Relaxed crystal structures

BaS2 (I4/mmm), relaxed in r2SCAN:
{"group": "I4/mmm", "cell": {"a": 4.326, "c": 9.268}, "sites": [["Ba", "2a", 0, 0, 0], ["S", "4e", 0, 0, 0.3861]]}

LaI2 (I4/mmm), relaxed in r2SCAN:
{"group": "I4/mmm", "cell": {"a": 3.957, "c": 14.667}, "sites": [["La", "2a", 0, 0, 0], ["I", "4e", 0, 0, 0.3702]]}

Li2Si (I4/mmm), relaxed in r2SCAN:
{"group": "I4/mmm", "cell": {"a": 2.664, "c": 12.991}, "sites": [["Si", "2a", 0, 0, 0], ["Li", "4e", 0, 0, 0.3543]]}

YI2 (I4/mmm), relaxed in r2SCAN:
{"group": "I4/mmm", "cell": {"a": 3.791, "c": 14.608}, "sites": [["Y", "2a", 0, 0, 0], ["I", "4e", 0, 0, 0.3737]]}

NiBe2 (Cmcm), relaxed in r2SCAN:
{"group": "Cmcm", "cell": {"a": 2.721, "b": 10.663, "c": 3.499}, "sites": [["Ni", "4c", 0, 0.0904, 0.25], ["Be", "4c", 0, 0.4223, 0.25], ["Be", "4c", 0, 0.7558, 0.25]]}
